Relaxed surfaces of AlBO3 (C2/c)

Miller indices refer to the conventional cell with roughly a = 9.1 Å, b = 7.9 Å, c = 4.8 Å, beta = 113.6°. A slab's termination, or an adsorbate's site, needn't be the most stable one. Unless it was free, the lattice is the bulk crystal's, which may come from another functional.

A (100) slab (12 Al, 12 B and 36 O atoms), relaxed in r2SCAN:
60
Lattice="4.8524 0 0 0 7.8344 0 0 0 25.8188" pbc="T T F"
O 4.835 0.278 6.833
O 2.408 7.557 6.833
B 3.486 0.558 7.122
B 1.06 7.276 7.122
O 3.203 1.715 7.779
O 0.969 3.221 7.836
O 3.396 4.613 7.836
O 0.777 6.12 7.779
Al 4.199 3.14 8.597
Al 1.773 4.694 8.597
Al 1.726 1.94 8.859
Al 4.152 5.895 8.859
O 0.142 1.887 9.735
O 2.568 5.947 9.735
O 2.672 3.166 9.77
O 0.245 4.668 9.77
O 1.762 0.344 9.86
O 4.188 7.491 9.86
B 0.339 0.632 10.369
B 2.765 7.203 10.369
B 2.624 3.278 11.222
B 0.198 4.557 11.222
O 1.183 3.576 11.638
O 3.609 4.258 11.638
O 0.368 0.675 11.872
O 2.749 2.029 11.95
O 0.323 5.806 11.95
O 2.794 7.16 11.872
Al 3.639 0.799 12.909
Al 1.213 2.209 12.909
Al 3.639 5.625 12.909
Al 1.213 7.035 12.909
O 2.059 0.675 13.947
O 4.529 2.029 13.869
O 2.103 5.806 13.869
O 4.485 7.16 13.947
O 1.243 3.576 14.181
O 3.669 4.258 14.181
B 4.655 3.278 14.596
B 2.228 4.557 14.596
B 2.088 0.632 15.45
B 4.514 7.203 15.45
O 0.664 0.344 15.959
O 4.607 3.166 16.049
O 2.181 4.668 16.049
O 3.09 7.491 15.959
O 2.284 1.887 16.084
O 4.71 5.947 16.084
Al 0.7 1.94 16.96
Al 3.126 5.895 16.96
Al 3.079 3.14 17.222
Al 0.653 4.694 17.222
O 4.075 1.715 18.04
O 1.457 3.221 17.982
O 3.883 4.613 17.982
O 1.649 6.12 18.04
B 3.793 0.558 18.696
B 1.366 7.276 18.696
O 2.444 0.278 18.986
O 0.018 7.557 18.986

A (201) slab (16 Al, 16 B and 48 O atoms), relaxed in r2SCAN:
80
Lattice="7.8344 0 0 -3.9172 7.9446 0 0 0 25.075" pbc="T T F"
O 3.251 7.77 7.069
B -3.502 7.156 7.505
O 0.561 7.704 7.645
O -2.226 7.6 7.753
Al 5.971 0.717 8.064
Al 3.139 0.897 8.128
O 4.342 5.776 8.079
O 1.932 2.197 8.345
O 4.722 2.076 8.363
B 3.372 5.027 8.694
O 2.1 5.429 8.934
O -0.685 5.537 8.979
O -0.221 1.416 9.103
B 0.864 2.298 9.121
Al 0.735 6.66 9.169
Al -2.058 6.65 9.367
O 3.616 3.904 9.481
B 4.646 2.795 9.609
O 2.022 7.928 9.719
O 3.119 0.048 9.764
B 7.194 0.461 10.221
O 0.786 3.31 10.154
O 5.837 3.32 10.205
O -3.589 7.305 10.36
Al -0.801 4.628 10.533
Al 2.168 4.61 10.646
O 4.262 1.842 10.797
B 3.286 0.768 11.02
O 0.763 5.831 10.999
O -2.04 5.857 11.04
O 7.144 1.276 11.471
B 4.554 6.371 11.528
O 2.053 1.276 11.587
O 3.567 5.303 11.683
Al 0.805 2.535 11.931
Al 5.616 2.557 11.866
O -0.322 7.689 12.106
O -0.696 3.767 12.269
O 2.023 3.808 12.275
B 0.657 6.613 12.255
B 3.26 4.329 12.82
O 1.894 7.134 12.8
O -3.221 7.175 12.806
O 4.239 3.253 12.969
Al 7.03 0.462 13.144
Al 2.218 0.44 13.21
O 0.35 5.64 13.392
O 5.781 1.721 13.488
B -0.637 4.571 13.547
O 0.691 1.721 13.604
O -1.877 5.085 14.035
B 4.548 2.23 14.055
O 3.154 5.112 14.076
O 3.573 1.156 14.279
Al 1.749 6.333 14.429
Al 4.718 6.314 14.542
O -0.328 3.637 14.715
B 0.64 2.537 14.854
O -1.92 7.623 14.87
O 3.131 7.632 14.921
O 4.715 2.95 15.311
O 1.895 3.015 15.356
B 3.188 0.203 15.467
O 0.301 7.039 15.594
Al -1.859 4.292 15.708
Al 3.182 4.283 15.906
B 6.971 0.7 15.954
O 0.221 1.582 15.972
O 4.603 5.406 16.096
O 1.818 5.513 16.141
B 0.546 5.915 16.381
O 5.902 0.801 16.73
O 3.112 0.921 16.712
Al 4.695 2.1 16.947
Al 1.864 2.28 17.011
O -0.425 5.166 16.996
O 6.144 3.342 17.322
O 3.357 3.238 17.43
B -0.416 3.787 17.57
O 0.666 3.172 18.006
